Relaxed structures from a DFT study of Rh substituting for Al at the Σ3 (112)[1-10] symmetric tilt grain boundary in CsCl-type RhAl

They can include metastable forms and reference structures, such as a clean host or a free molecule. Learned potentials proposed many of the starting structures, and made any amorphous part.

A periodic cell (95 Al and 97 Rh atoms), relaxed in r2SCAN with the first 24 atoms held:
192
Lattice="8.4246 5.159 0 -8.4246 5.159 0 0 0 29.5467" pbc="T T T"
Rh -2.107 2.631 0
Rh 2.106 2.631 0
Al -6.319 5.204 0
Al -2.106 5.204 0
Al 2.106 5.204 0
Al 6.318 5.204 0
Rh -2.106 7.79 0
Rh 2.106 7.79 0
Al 0 1.769 1.339
Al -4.212 6.928 1.339
Al 0 6.928 1.339
Al 4.212 6.928 1.339
Rh -4.213 4.329 1.374
Rh 0 4.329 1.374
Rh 4.213 4.329 1.374
Rh 0 9.488 1.374
Al 0 1.769 28.207
Rh -4.213 4.329 28.173
Rh 0 4.329 28.173
Rh 4.213 4.329 28.173
Al -4.212 6.928 28.207
Al 0 6.928 28.207
Al 4.212 6.928 28.207
Rh 0 9.488 28.173
Al -2.105 3.461 2.479
Al 2.107 3.461 2.48
Rh -6.317 6.054 2.509
Rh -2.105 6.054 2.509
Rh 2.107 6.054 2.509
Rh 6.319 6.055 2.508
Al -2.105 8.62 2.479
Al 2.107 8.62 2.48
Al 0.002 0.018 3.724
Al -4.21 5.177 3.725
Al 0.002 5.177 3.725
Al 4.214 5.177 3.725
Rh -4.211 2.592 3.772
Rh 0.002 2.592 3.772
Rh 4.214 2.592 3.772
Rh 0.002 7.751 3.772
Al -2.104 1.728 4.94
Al 2.109 1.728 4.942
Rh -2.103 4.313 4.949
Al -2.103 6.886 4.941
Al 2.108 6.887 4.942
Rh -6.315 4.312 4.952
Rh 2.108 4.311 4.952
Rh 6.321 4.312 4.95
Rh 0.005 0.862 6.169
Al -4.209 3.449 6.171
Al 0.005 3.449 6.171
Al 4.215 3.448 6.17
Rh -4.208 6.021 6.172
Rh 0.004 6.021 6.172
Rh 4.215 6.021 6.169
Al 0.004 8.607 6.17
Rh -2.101 2.588 7.371
Rh 2.111 2.58 7.381
Al -6.312 5.161 7.384
Al -2.101 5.161 7.383
Al 2.109 5.161 7.384
Al 6.323 5.163 7.377
Rh -2.101 7.74 7.378
Rh 2.111 7.739 7.381
Al 0.007 1.717 8.591
Rh -4.208 4.301 8.592
Rh 0.008 4.301 8.592
Rh 4.214 4.299 8.587
Al -4.206 6.873 8.599
Al 0.005 6.873 8.599
Al 4.217 6.876 8.591
Rh 0.01 9.457 8.586
Al -2.099 3.431 9.822
Al 2.116 3.433 9.831
Rh -6.312 6.009 9.813
Rh -2.099 6.006 9.811
Rh 2.113 6.009 9.813
Rh 6.325 6.027 9.775
Al -2.1 8.588 9.8
Al 2.11 8.591 9.831
Rh 0.012 2.57 10.989
Al -4.214 5.138 11.046
Al 0.017 5.138 11.046
Al -8.408 5.151 11.028
Al 4.21 5.15 11.028
Rh -4.207 7.72 10.999
Rh 0.009 7.721 11
Rh 4.215 7.729 10.989
Rh 6.326 4.307 12.132
Rh -2.098 4.256 12.245
Al -2.098 1.694 12.296
Al 2.113 1.696 12.307
Rh -6.331 4.26 12.262
Rh 2.134 4.26 12.263
Al -2.098 6.858 12.279
Al 2.116 6.855 12.308
Rh 0 0.846 13.392
Al -4.225 3.389 13.428
Al 0.028 3.389 13.428
Rh -4.214 5.971 13.394
Rh 0.019 5.973 13.394
Rh 4.231 6.004 13.392
Al 4.307 3.416 13.455
Al -0.08 8.576 13.455
Rh -2.1 2.494 14.773
Rh 2.168 2.551 14.774
Rh 6.33 4.877 14.774
Al -2.096 4.986 14.773
Al -6.315 5.127 14.773
Al 2.122 5.127 14.773
Rh -2.101 7.407 14.772
Rh 2.056 7.71 14.774
Al -4.225 3.39 16.118
Al 0.028 3.39 16.118
Al 4.308 3.418 16.092
Al -0.081 8.577 16.091
Rh 0 0.847 16.156
Rh -4.214 5.973 16.153
Rh 0.018 5.974 16.152
Rh 4.231 6.005 16.155
Al 2.113 1.697 17.239
Al 2.115 6.856 17.239
Al -2.098 1.695 17.251
Rh -6.331 4.261 17.285
Rh -2.098 4.257 17.302
Rh 2.134 4.261 17.284
Al -2.099 6.859 17.267
Rh 6.326 4.308 17.416
Al -4.214 5.139 18.5
Al 0.016 5.139 18.5
Al -8.408 5.152 18.519
Al 4.21 5.151 18.518
Rh -4.207 7.721 18.547
Rh 0.009 7.722 18.547
Rh 0.012 2.571 18.558
Rh 4.215 7.73 18.558
Al -2.1 3.432 19.725
Al 2.116 3.433 19.716
Rh -6.312 6.01 19.734
Rh -2.1 6.007 19.736
Rh 2.113 6.01 19.733
Al -2.1 8.589 19.747
Al 2.109 8.592 19.716
Rh 6.325 6.029 19.771
Al -4.206 6.874 20.948
Al 0.005 6.873 20.947
Al 0.007 1.718 20.956
Rh -4.208 4.302 20.955
Rh 0.008 4.302 20.954
Rh 4.214 4.299 20.96
Al 4.217 6.877 20.956
Rh 0.01 9.458 20.96
Rh -2.101 2.589 22.176
Rh 2.111 2.581 22.165
Al -6.312 5.162 22.163
Al -2.102 5.162 22.163
Al 2.109 5.162 22.163
Al 6.323 5.164 22.17
Rh -2.102 7.741 22.169
Rh 2.111 7.74 22.165
Rh 0.005 0.862 23.378
Al -4.209 3.45 23.375
Al 0.004 3.45 23.375
Al 4.215 3.448 23.376
Rh -4.208 6.022 23.375
Rh 0.004 6.022 23.374
Rh 4.215 6.021 23.378
Al 0.004 8.607 23.377
Al -2.104 1.729 24.606
Al 2.109 1.728 24.604
Rh -6.315 4.312 24.595
Rh -2.103 4.313 24.598
Rh 2.108 4.312 24.595
Rh 6.321 4.312 24.597
Al -2.103 6.886 24.606
Al 2.108 6.887 24.604
Al 0.002 0.018 25.823
Rh -4.211 2.593 25.774
Rh 0.002 2.593 25.774
Rh 4.214 2.593 25.774
Al -4.21 5.178 25.822
Al 0.002 5.178 25.822
Al 4.214 5.178 25.822
Rh 0.002 7.751 25.774
Rh -6.317 6.054 27.038
Rh -2.105 6.054 27.038
Rh 2.107 6.054 27.038
Rh 6.319 6.055 27.038
Al -2.105 3.461 27.067
Al 2.107 3.461 27.067
Al -2.105 8.62 27.067
Al 2.107 8.62 27.067

A periodic cell (95 Al and 97 Rh atoms), relaxed in r2SCAN with the first 24 atoms held:
192
Lattice="8.4246 5.159 0 -8.4246 5.159 0 0 0 29.5467" pbc="T T T"
Rh -2.107 2.631 0
Rh 2.106 2.631 0
Al -6.319 5.204 0
Al -2.106 5.204 0
Al 2.106 5.204 0
Al 6.318 5.204 0
Rh -2.106 7.79 0
Rh 2.106 7.79 0
Al 0 1.769 1.339
Al -4.212 6.928 1.339
Al 0 6.928 1.339
Al 4.212 6.928 1.339
Rh -4.213 4.329 1.374
Rh 0 4.329 1.374
Rh 4.213 4.329 1.374
Rh 0 9.488 1.374
Al 0 1.769 28.207
Rh -4.213 4.329 28.173
Rh 0 4.329 28.173
Rh 4.213 4.329 28.173
Al -4.212 6.928 28.207
Al 0 6.928 28.207
Al 4.212 6.928 28.207
Rh 0 9.488 28.173
Al -2.105 3.459 2.483
Al 2.107 3.459 2.481
Rh -6.317 6.052 2.509
Rh -2.105 6.052 2.51
Rh 2.107 6.052 2.509
Rh 6.32 6.052 2.507
Al -2.105 8.617 2.481
Al 2.107 8.618 2.482
Al 0.002 0.015 3.726
Al -4.209 5.173 3.728
Al 0.002 5.173 3.728
Al 4.215 5.174 3.726
Rh -4.21 2.589 3.773
Rh 0.002 2.589 3.774
Rh 4.214 2.588 3.774
Rh 0.002 7.747 3.774
Al -2.103 1.723 4.943
Al 2.109 1.722 4.944
Rh 6.321 4.308 4.949
Al -2.103 6.882 4.948
Al 2.109 6.88 4.944
Rh -6.315 4.306 4.953
Rh -2.103 4.309 4.958
Rh 2.109 4.306 4.952
Rh 0.003 0.855 6.17
Al -4.209 3.441 6.175
Al 0.005 3.44 6.175
Al 4.218 3.44 6.175
Rh -4.208 6.012 6.175
Rh 0.006 6.013 6.174
Rh 4.217 6.014 6.17
Al 0.003 8.6 6.175
Rh -2.101 2.574 7.379
Rh 2.114 2.568 7.38
Al -6.317 5.149 7.387
Al 2.115 5.148 7.387
Al -2.101 5.155 7.397
Al 6.324 5.151 7.387
Rh -2.1 7.738 7.379
Rh 2.109 7.728 7.38
Al 0.007 1.702 8.594
Rh -4.216 4.282 8.593
Rh 0.015 4.283 8.593
Rh 4.224 4.291 8.588
Al -4.203 6.86 8.599
Al 0.003 6.859 8.6
Al 4.218 6.86 8.595
Rh 0 9.449 8.588
Al -2.099 3.425 9.827
Al 2.114 3.424 9.828
Rh -6.32 5.989 9.809
Rh -2.099 5.989 9.806
Rh 2.121 5.99 9.81
Rh 6.326 6.008 9.799
Al 2.112 8.582 9.828
Al -2.1 8.555 9.877
Rh 0.014 2.554 10.993
Al 4.22 5.133 11.041
Rh -4.239 7.712 10.978
Rh 0.041 7.712 10.979
Rh 4.214 7.713 10.993
Al 0.007 10.292 11.041
Al -4.185 5.144 11.055
Al -0.012 5.144 11.056
Al -2.098 1.709 12.293
Al 2.105 1.682 12.286
Rh -6.343 4.24 12.267
Rh -2.099 4.22 12.27
Rh 2.146 4.24 12.266
Rh 6.327 4.354 12.251
Al 2.124 6.84 12.287
Rh -2.099 6.877 12.385
Rh 0.012 0.829 13.413
Al 4.287 3.315 13.404
Al -4.22 3.365 13.427
Al 0.024 3.365 13.427
Rh -4.291 5.909 13.416
Rh 0.096 5.91 13.419
Rh 4.218 5.988 13.414
Al -0.059 8.474 13.404
Al -2.096 5.181 14.717
Rh -2.098 2.547 14.789
Rh 2.116 2.535 14.784
Al -6.33 5.111 14.777
Al 2.138 5.111 14.776
Al 6.328 5.15 14.783
Rh 2.115 7.696 14.785
Rh -2.094 7.765 14.886
Al -4.204 3.425 16.107
Al 0.009 3.425 16.106
Al 4.218 3.431 16.109
Al 0.012 8.591 16.11
Rh 0.011 0.861 16.158
Rh -4.198 6.019 16.158
Rh 0.006 6.019 16.159
Rh 4.22 6.019 16.158
Al -2.098 1.728 17.261
Al 2.118 1.72 17.256
Rh -6.311 4.286 17.288
Rh -2.097 4.292 17.28
Rh 2.116 4.286 17.287
Rh 6.327 4.297 17.309
Al -2.098 6.88 17.276
Al 2.112 6.879 17.256
Al 0.008 0.006 18.506
Al -4.203 5.164 18.501
Al 0.006 5.164 18.502
Al 4.219 5.165 18.506
Rh -4.206 2.592 18.552
Rh 0.009 2.592 18.551
Rh 4.219 2.59 18.556
Rh 0.009 7.749 18.556
Al -2.099 3.454 19.715
Al 2.112 3.451 19.721
Rh -6.312 6.026 19.73
Rh -2.099 6.027 19.733
Rh 2.114 6.026 19.73
Rh 6.325 6.029 19.734
Al -2.099 8.611 19.726
Al 2.113 8.61 19.721
Al 0.006 1.73 20.949
Al 4.218 6.889 20.949
Rh -4.207 4.316 20.952
Rh 0.006 4.316 20.952
Rh 4.217 4.316 20.953
Al -4.206 6.888 20.951
Al 0.006 6.888 20.951
Rh 0.007 9.475 20.953
Rh -2.101 2.593 22.161
Rh 2.111 2.593 22.162
Al -6.313 5.173 22.161
Al -2.101 5.172 22.162
Al 2.111 5.173 22.162
Al 6.323 5.173 22.163
Rh -2.101 7.752 22.164
Rh 2.111 7.752 22.162
Rh 0.004 0.871 23.372
Al -4.209 3.457 23.373
Al 0.004 3.457 23.373
Al 4.216 3.457 23.374
Rh -4.208 6.03 23.373
Rh 0.004 6.03 23.373
Rh 4.216 6.03 23.372
Al 0.004 8.616 23.374
Al -2.103 1.734 24.602
Al 2.109 1.734 24.603
Rh -6.316 4.318 24.593
Rh -2.103 4.318 24.593
Rh 2.109 4.318 24.593
Rh 6.321 4.319 24.593
Al -2.103 6.893 24.603
Al 2.109 6.893 24.603
Al 0.002 0.022 25.821
Rh -4.211 2.596 25.772
Rh 0.002 2.596 25.772
Rh 4.214 2.596 25.772
Al -4.21 5.181 25.821
Al 0.002 5.181 25.821
Al 4.215 5.181 25.821
Rh 0.002 7.755 25.772
Rh -6.317 6.056 27.036
Rh -2.105 6.056 27.036
Rh 2.107 6.056 27.036
Rh 6.319 6.056 27.036
Al -2.105 3.463 27.067
Al 2.107 3.463 27.066
Al -2.105 8.622 27.066
Al 2.107 8.622 27.066

A periodic cell (95 Al and 97 Rh atoms), relaxed in r2SCAN with the first 24 atoms held:
192
Lattice="8.4246 5.159 0 -8.4246 5.159 0 0 0 29.5467" pbc="T T T"
Rh -2.107 2.631 0
Rh 2.106 2.631 0
Al -6.319 5.204 0
Al -2.106 5.204 0
Al 2.106 5.204 0
Al 6.318 5.204 0
Rh -2.106 7.79 0
Rh 2.106 7.79 0
Al 0 1.769 1.339
Al -4.212 6.928 1.339
Al 0 6.928 1.339
Al 4.212 6.928 1.339
Rh -4.213 4.329 1.374
Rh 0 4.329 1.374
Rh 4.213 4.329 1.374
Rh 0 9.488 1.374
Al 0 1.769 28.207
Rh -4.213 4.329 28.173
Rh 0 4.329 28.173
Rh 4.213 4.329 28.173
Al -4.212 6.928 28.207
Al 0 6.928 28.207
Al 4.212 6.928 28.207
Rh 0 9.488 28.173
Al -2.105 3.47 2.483
Al 2.107 3.47 2.483
Rh -6.317 6.063 2.509
Rh -2.105 6.063 2.51
Rh 2.107 6.063 2.51
Rh 6.319 6.063 2.509
Al -2.105 8.628 2.482
Al 2.107 8.628 2.482
Al 0.002 0.034 3.726
Al -4.21 5.192 3.727
Al 0.002 5.194 3.73
Al 4.214 5.193 3.727
Rh -4.211 2.608 3.775
Rh 0.002 2.609 3.774
Rh 4.215 2.608 3.775
Rh 0.002 7.767 3.776
Al -2.104 1.751 4.944
Al 2.109 1.751 4.944
Al -2.102 6.909 4.947
Al 2.108 6.909 4.947
Rh -6.316 4.334 4.953
Rh -2.102 4.337 4.955
Rh 2.109 4.337 4.955
Rh 6.321 4.334 4.953
Rh 0.004 0.891 6.171
Al -4.209 3.477 6.175
Al 0.004 3.482 6.176
Al 4.217 3.477 6.175
Rh -4.207 6.049 6.174
Rh 4.215 6.049 6.174
Rh 0.004 6.055 6.183
Al 0.004 8.636 6.178
Rh -2.101 2.621 7.376
Rh 2.112 2.621 7.376
Al -6.314 5.197 7.383
Al -2.1 5.199 7.395
Al 2.11 5.199 7.396
Al 6.324 5.197 7.384
Rh -2.099 7.775 7.387
Rh 2.11 7.775 7.387
Al 0.006 1.762 8.595
Rh -4.208 4.338 8.594
Rh 4.22 4.338 8.594
Rh 0.006 4.351 8.595
Al -4.204 6.913 8.598
Al 0.006 6.924 8.637
Al 4.216 6.913 8.599
Rh 0.006 9.503 8.592
Al -2.103 3.481 9.824
Al 2.117 3.481 9.824
Rh -6.311 6.065 9.789
Rh -2.105 6.053 9.83
Rh 2.119 6.054 9.83
Rh 6.324 6.066 9.789
Al -2.091 8.635 9.831
Al 2.105 8.635 9.831
Al 0.007 0.024 11.047
Rh -4.208 2.611 10.995
Rh 0.008 2.646 10.973
Rh 4.223 2.61 10.995
Al -4.209 5.193 11.044
Al 4.223 5.193 11.044
Rh 0.008 7.786 11.024
Al 0.008 5.209 11.06
Rh -6.303 4.353 12.211
Rh 6.317 4.354 12.21
Al -2.109 1.763 12.267
Al 2.126 1.762 12.268
Rh -2.113 4.314 12.258
Rh 2.129 4.313 12.259
Al -2.056 6.957 12.346
Al 2.073 6.956 12.344
Rh 0.008 0.987 13.318
Al -4.218 3.442 13.435
Al 4.234 3.441 13.435
Al 0.008 3.471 13.428
Rh -4.21 6.032 13.397
Rh 0.01 6.018 13.418
Rh 4.228 6.033 13.397
Rh 0.007 8.719 13.785
Al -6.367 5.052 14.722
Al 6.384 5.052 14.722
Rh -2.108 2.52 14.777
Rh 2.123 2.519 14.777
Al -2.099 5.088 14.774
Al 2.119 5.088 14.774
Rh -2.243 7.599 14.855
Rh 2.258 7.6 14.853
Rh 0.009 0.766 16.095
Al -4.188 3.341 16.122
Al 0.007 3.326 16.105
Al 4.203 3.341 16.122
Rh -4.236 5.923 16.137
Rh 4.253 5.923 16.136
Al 0.008 8.451 16.109
Rh 0.008 5.916 16.159
Al -2.09 1.639 17.241
Al 2.106 1.64 17.241
Rh -6.316 4.213 17.293
Rh -2.103 4.208 17.295
Rh 2.118 4.208 17.294
Rh 6.331 4.213 17.294
Al -2.113 6.795 17.259
Al 2.128 6.795 17.258
Rh 0.007 2.504 18.535
Al -4.212 5.089 18.497
Al 0.007 5.086 18.502
Al 4.225 5.089 18.497
Rh 0.007 7.671 18.544
Al 0.006 10.245 18.481
Rh -4.208 7.67 18.553
Rh 4.222 7.669 18.553
Al -2.101 3.385 19.716
Al 2.113 3.385 19.716
Rh -6.316 5.964 19.73
Rh -2.1 5.962 19.729
Rh 2.112 5.962 19.729
Rh 6.329 5.965 19.73
Al -2.099 8.547 19.713
Al 2.111 8.546 19.713
Al 0.005 1.671 20.944
Rh -4.209 4.259 20.948
Rh 0.005 4.255 20.944
Rh 4.219 4.259 20.948
Al -4.208 6.831 20.948
Al 0.005 6.831 20.946
Al 4.219 6.83 20.948
Rh 0.005 9.416 20.945
Rh -2.101 2.547 22.16
Rh 2.11 2.547 22.16
Al -6.315 5.125 22.157
Al -2.103 5.125 22.158
Al 2.111 5.125 22.158
Al 6.323 5.125 22.157
Rh -2.101 7.704 22.159
Rh 2.11 7.704 22.159
Rh 0.003 0.832 23.369
Al -4.209 3.419 23.37
Al 0.003 3.418 23.37
Al 4.216 3.419 23.37
Rh -4.209 5.991 23.37
Rh 0.003 5.99 23.369
Rh 4.216 5.992 23.37
Al 0.003 8.578 23.368
Al -2.104 1.705 24.601
Al 2.108 1.705 24.601
Rh -6.316 4.288 24.59
Rh -2.104 4.288 24.591
Rh 2.108 4.288 24.591
Rh 6.321 4.288 24.59
Al -2.104 6.863 24.6
Al 2.109 6.864 24.6
Al 0.002 0.002 25.818
Rh 0.002 2.576 25.771
Al -4.21 5.162 25.819
Al 0.002 5.161 25.818
Al 4.215 5.161 25.819
Rh -4.211 7.735 25.77
Rh 0.002 7.734 25.77
Rh 4.214 7.735 25.771
Rh -6.318 6.045 27.035
Rh -2.105 6.045 27.035
Rh 2.107 6.045 27.035
Rh 6.319 6.045 27.035
Al -2.105 3.452 27.066
Al 2.107 3.452 27.066
Al -2.105 8.611 27.065
Al 2.107 8.611 27.065

A periodic cell (96 Al and 96 Rh atoms), relaxed in r2SCAN with the first 24 atoms held:
192
Lattice="8.4246 5.159 0 -8.4246 5.159 0 0 0 29.5467" pbc="T T T"
Rh -2.107 2.631 0
Rh 2.106 2.631 0
Al -6.319 5.204 0
Al -2.106 5.204 0
Al 2.106 5.204 0
Al 6.318 5.204 0
Rh -2.106 7.79 0
Rh 2.106 7.79 0
Al 0 1.769 1.339
Al -4.212 6.928 1.339
Al 0 6.928 1.339
Al 4.212 6.928 1.339
Rh -4.213 4.329 1.374
Rh 0 4.329 1.374
Rh 4.213 4.329 1.374
Rh 0 9.488 1.374
Al 0 1.769 28.207
Rh -4.213 4.329 28.173
Rh 0 4.329 28.173
Rh 4.213 4.329 28.173
Al -4.212 6.928 28.207
Al 0 6.928 28.207
Al 4.212 6.928 28.207
Rh 0 9.488 28.173
Al -2.106 3.466 2.478
Al 2.106 3.467 2.479
Rh -6.319 6.06 2.506
Rh -2.106 6.059 2.506
Rh 2.106 6.059 2.507
Rh 6.318 6.06 2.506
Al -2.106 8.625 2.478
Al 2.106 8.625 2.479
Al -0.001 0.028 3.723
Al -4.213 5.187 3.722
Al -0.001 5.189 3.725
Al 4.211 5.187 3.723
Rh -4.214 2.602 3.771
Rh -0.001 2.603 3.77
Rh 4.211 2.602 3.77
Rh -0.001 7.761 3.772
Al -2.108 1.742 4.938
Al 2.105 1.742 4.938
Rh -6.32 4.326 4.948
Rh -2.108 4.327 4.945
Rh 2.104 4.327 4.949
Rh 6.317 4.326 4.946
Al -2.107 6.9 4.938
Al 2.104 6.901 4.942
Rh -0.001 0.881 6.164
Al -4.217 3.466 6.169
Al -0.002 3.469 6.166
Al 4.211 3.466 6.167
Rh -4.214 6.038 6.165
Rh -0.001 6.043 6.173
Rh 4.209 6.038 6.167
Al -0.001 8.626 6.17
Rh -2.109 2.607 7.366
Rh 2.104 2.605 7.37
Al -6.32 5.183 7.378
Al -2.109 5.18 7.37
Al 2.103 5.187 7.386
Al 6.317 5.184 7.372
Rh -2.107 7.762 7.373
Rh 2.102 7.763 7.379
Al -0.002 1.743 8.586
Rh -4.219 4.322 8.587
Rh -0.002 4.331 8.58
Rh 4.21 4.324 8.581
Al -4.218 6.896 8.583
Al 0 6.91 8.619
Al 4.207 6.9 8.59
Rh 0 9.491 8.582
Al -2.114 3.455 9.81
Al 2.105 3.465 9.809
Rh -6.321 6.041 9.796
Rh -2.118 6.025 9.785
Rh 2.108 6.042 9.816
Rh 6.315 6.048 9.777
Al -2.098 8.626 9.806
Al 2.102 8.624 9.832
Al 0.002 0 11.049
Rh -4.222 2.592 10.991
Rh 0.003 2.616 10.964
Rh 4.212 2.597 10.968
Al -0.006 5.183 11.028
Al 4.209 5.184 11.027
Rh 0.005 7.772 10.999
Al -4.231 5.171 11.055
Rh -2.125 4.272 12.233
Rh 2.099 4.305 12.232
Rh 6.293 4.327 12.2
Al -2.057 6.92 12.183
Al -2.11 1.729 12.255
Al 2.142 1.732 12.276
Rh -6.309 4.324 12.252
Al 2.046 6.932 12.349
Rh 0.023 0.948 13.322
Al -4.217 3.433 13.424
Al 0.011 3.426 13.41
Al 4.17 3.471 13.37
Rh -0.06 5.978 13.38
Rh 4.211 6.015 13.389
Rh -4.088 6.098 13.396
Rh -0.134 8.649 13.861
Al -6.308 5.104 14.733
Al 6.387 5.09 14.711
Rh -2.099 2.468 14.778
Rh 2.145 2.559 14.771
Al -2.079 4.916 14.765
Al 2.061 5.132 14.766
Al -2.023 7.474 14.813
Rh 2.269 7.66 14.837
Rh 0.026 0.782 16.108
Al 0.023 3.347 16.109
Al -4.174 3.363 16.125
Al 4.163 3.392 16.148
Rh 4.248 5.933 16.135
Rh -4.097 6.012 16.155
Rh -0.07 5.98 16.172
Al 0.119 8.531 16.184
Al 2.139 1.662 17.232
Al -2.083 1.638 17.255
Rh -2.088 4.209 17.306
Rh 2.107 4.243 17.3
Rh 6.326 4.19 17.257
Rh -6.264 4.255 17.307
Al 2.127 6.816 17.25
Al -2.088 6.795 17.411
Rh 0.019 2.523 18.54
Al -4.186 5.115 18.512
Al 0.016 5.106 18.513
Al 4.236 5.115 18.503
Al 0.013 10.272 18.491
Rh -4.197 7.7 18.569
Rh 0.02 7.701 18.568
Rh 4.235 7.689 18.555
Al -2.088 3.394 19.73
Al 2.118 3.406 19.724
Rh -6.302 5.985 19.734
Rh 2.121 5.984 19.734
Rh 6.338 5.983 19.74
Al -2.089 8.574 19.73
Al 2.129 8.569 19.726
Rh -2.088 5.967 19.78
Al 0.015 1.688 20.951
Rh -4.199 4.273 20.962
Rh 0.017 4.269 20.956
Rh 4.227 4.276 20.954
Al -4.203 6.848 20.962
Al 0.02 6.848 20.964
Al 4.228 6.848 20.955
Rh 0.015 9.434 20.953
Rh -2.093 2.561 22.173
Rh 2.118 2.56 22.167
Al -6.306 5.14 22.164
Al -2.094 5.132 22.187
Al 2.119 5.139 22.165
Al 6.332 5.139 22.167
Rh -2.094 7.719 22.173
Rh 2.119 7.718 22.167
Rh 0.011 0.842 23.374
Al -4.202 3.43 23.38
Al 0.01 3.428 23.379
Al 4.222 3.431 23.377
Rh -4.204 6.003 23.379
Rh 0.012 6.002 23.378
Rh 4.223 6.002 23.375
Al 0.011 8.59 23.376
Al -2.098 1.713 24.607
Al 2.113 1.713 24.606
Rh -6.311 4.297 24.596
Rh -2.098 4.298 24.604
Rh 2.114 4.297 24.596
Rh 6.326 4.298 24.597
Al -2.099 6.873 24.609
Al 2.115 6.872 24.607
Al 0.006 0.008 25.822
Rh -4.207 2.581 25.775
Rh 0.005 2.581 25.775
Rh 4.217 2.583 25.775
Al -4.208 5.168 25.824
Al 0.006 5.167 25.824
Al 4.218 5.168 25.822
Rh 0.005 7.741 25.774
Rh -6.316 6.048 27.038
Rh -2.104 6.049 27.04
Rh 2.109 6.048 27.038
Rh 6.321 6.048 27.038
Al -2.104 3.455 27.071
Al 2.108 3.455 27.068
Al -2.104 8.614 27.068
Al 2.108 8.614 27.068
